Relaxed structures: I-42m Cu2CdSiTe4(001) on Fm-3m CaS(100)

2 cells of Cu2CdSiTe4(001) on 5 of CaS(100), with [110] along [01-3]; the film is strained by +3.9% and +3.9% in the plane and −5.4% along its normal. The learned potential PET-MAD placed the film on the substrate, for up to three pairs of terminations. DFT then relaxed up to 6 Å on each side of the interface, with the rest of the substrate held and the rest of the film rigid, and the same atoms of each slab alone.

The interface (35 Ca, 8 Cd, 16 Cu, 35 S, 8 Si and 32 Te atoms), relaxed in r2SCAN+rVV10:
134
Lattice="4.0193 8.0386 0 -8.0386 4.0193 0 0 0 53.76" pbc="T T F"
S -2.006 2.008 6.864
Ca -4.016 4.017 6.945
Ca 0.003 4.017 6.945
S -6.026 6.027 6.864
S -2.006 6.027 6.864
S 2.013 6.027 6.864
Ca -4.016 8.036 6.945
Ca 0.003 8.036 6.945
S -2.006 10.046 6.864
Ca -4.016 12.055 6.945
S 0 -0.001 9.739
Ca -2.007 2.009 9.704
S -4.019 4.019 9.739
S 0 4.019 9.739
Ca -6.027 6.028 9.704
Ca -2.007 6.028 9.704
Ca 2.012 6.028 9.704
S -4.019 8.038 9.739
S 0 8.038 9.739
Ca -2.007 10.047 9.704
Ca 0 0 12.562
S -2.01 2.01 12.562
Ca -4.019 4.019 12.562
Ca 0 4.019 12.562
S -6.029 6.029 12.562
S -2.01 6.029 12.562
S 2.01 6.029 12.562
Ca -4.019 8.039 12.562
Ca 0 8.039 12.562
S -2.01 10.048 12.562
S 0 0 15.404
Ca -2.01 2.01 15.404
S -4.019 4.019 15.404
S 0 4.019 15.404
Ca -6.029 6.029 15.404
Ca -2.01 6.029 15.404
Ca 2.01 6.029 15.404
S -4.019 8.039 15.404
S 0 8.039 15.404
Ca -2.01 10.048 15.404
Ca 0 0 18.246
S -2.01 2.01 18.246
Ca -4.019 4.019 18.246
Ca 0 4.019 18.246
S -6.029 6.029 18.246
S -2.01 6.029 18.246
S 2.01 6.029 18.246
Ca -4.019 8.039 18.246
Ca 0 8.039 18.246
S -2.01 10.048 18.246
S -0.015 0.015 21.049
S -4.008 8.028 21.049
Ca -2.022 2.008 21.095
S -3.996 4.023 21.105
S -0.028 4.021 21.105
Ca -6.031 6.031 21.061
Ca -2.001 6.035 21.096
Ca 1.997 6.032 21.064
S -0.002 8.041 21.122
Ca -2.001 10.05 21.063
S -6.033 6.033 23.82
S 2.042 6.024 23.826
Ca -4.062 8.071 23.815
S -2.049 10.061 23.822
Ca -3.983 12.034 23.815
Ca -4.111 4.037 23.947
Ca 0.085 4.009 23.947
S -2.034 2.027 24.029
S -1.992 6.02 24.037
Ca -0.003 8.042 24.026
Cu -1.566 1.345 26.136
Cu -2.468 6.72 26.137
Te 0.142 2.985 27.119
Te -4.191 5.09 27.115
Te 1.688 7.141 27.079
Te -1.717 8.968 27.079
Cd -4.035 10.061 28.515
Si -6.045 6.044 28.607
Cd -2.028 4.035 28.685
Si -0.015 8.055 28.729
Te -6.97 4.192 30.132
Te -5.116 7.893 30.134
Te -3.117 1.865 30.23
Te -0.929 6.203 30.228
Cu -1.015 1.018 31.456
Cu -5.038 3.029 31.459
Cu 0.991 5.039 31.459
Cu -3.025 7.047 31.456
Te -0.197 3.119 32.718
Te -3.861 4.957 32.719
Te 2.168 6.967 32.719
Te -2.206 9.148 32.718
Si -2.03 4.034 34.245
Cd -6.052 6.039 34.248
Cd -0.023 8.049 34.248
Si -4.04 10.063 34.245
Te -2.942 2.196 35.77
Te -7.136 3.852 35.777
Te -1.107 5.862 35.777
Te -4.951 8.225 35.77
Cu -1.018 1.02 37.035
Cu -5.035 3.028 37.032
Cu 0.994 5.038 37.032
Cu -3.028 7.048 37.035
Te 0.158 2.947 38.294
Te -4.216 5.129 38.293
Te 1.813 7.139 38.293
Te -1.851 8.976 38.294
Cd -2.033 4.03 39.824
Si -6.05 6.044 39.821
Si -0.021 8.054 39.821
Cd -4.042 10.059 39.824
Te -6.961 4.206 41.346
Te -0.932 6.215 41.346
Te -3.117 1.843 41.353
Te -5.127 7.872 41.353
Cu -1.015 1.018 42.608
Cu -5.038 3.029 42.611
Cu 0.991 5.039 42.611
Cu -3.025 7.047 42.608
Te -0.181 3.125 43.864
Te -3.869 4.948 43.865
Te 2.16 6.958 43.865
Te -2.19 9.154 43.864
Si -2.026 4.034 45.383
Si -4.036 10.063 45.383
Cd -6.046 6.043 45.453
Cd -0.017 8.052 45.453
Cu -5.044 3.02 46.9
Te -7.315 3.89 46.949
Cu 0.985 5.029 46.9
Te -1.286 5.9 46.949
Te -2.767 2.167 46.95
Te -4.777 8.196 46.95

The strained slab of I-42m Cu2CdSiTe4(001) alone (8 Cd, 16 Cu, 8 Si and 32 Te atoms), relaxed in r2SCAN+rVV10:
64
Lattice="4.0193 8.0386 0 -8.0386 4.0193 0 0 0 33.6" pbc="T T F"
Te 0.278 3.08 6.848
Te -4.321 5.009 6.845
Te 1.708 7.019 6.845
Te -1.731 9.108 6.848
Cu -1.026 1.037 6.862
Cu -3.036 7.066 6.862
Cd -2.027 4.033 8.372
Si -6.044 6.046 8.429
Si -0.015 8.055 8.429
Cd -4.037 10.062 8.372
Te -3.108 1.854 9.964
Te -6.973 4.207 9.96
Te -0.944 6.217 9.96
Te -5.118 7.883 9.964
Cu -1.018 1.019 11.223
Cu -5.041 3.03 11.226
Cu 0.988 5.04 11.226
Cu -3.028 7.048 11.223
Te -0.2 3.12 12.484
Te -3.864 4.958 12.486
Te 2.165 6.968 12.486
Te -2.209 9.149 12.484
Si -2.034 4.035 14.012
Cd -6.055 6.04 14.015
Cd -0.026 8.05 14.015
Si -4.043 10.064 14.012
Te -2.945 2.197 15.537
Te -7.139 3.853 15.544
Te -1.11 5.863 15.544
Te -4.955 8.226 15.537
Cu -1.022 1.02 16.802
Cu -5.038 3.029 16.799
Cu 0.991 5.039 16.799
Cu -3.031 7.049 16.802
Te 0.155 2.948 18.061
Te -4.219 5.13 18.06
Te 1.81 7.14 18.06
Te -1.855 8.977 18.061
Cd -2.036 4.031 19.59
Si -6.053 6.045 19.588
Si -0.024 8.055 19.588
Cd -4.045 10.059 19.59
Te -3.12 1.844 21.12
Te -6.964 4.207 21.113
Te -0.935 6.216 21.113
Te -5.13 7.873 21.12
Cu -1.018 1.019 22.375
Cu -5.041 3.03 22.378
Cu 0.988 5.04 22.378
Cu -3.028 7.048 22.375
Te -0.184 3.126 23.631
Te -3.872 4.949 23.632
Te 2.157 6.959 23.632
Te -2.193 9.155 23.631
Si -2.03 4.035 25.15
Si -4.039 10.064 25.15
Cd -6.049 6.044 25.22
Cd -0.02 8.053 25.22
Te -2.77 2.168 26.717
Cu -5.047 3.021 26.667
Te -7.319 3.892 26.716
Cu 0.982 5.03 26.667
Te -1.29 5.901 26.716
Te -4.78 8.197 26.717
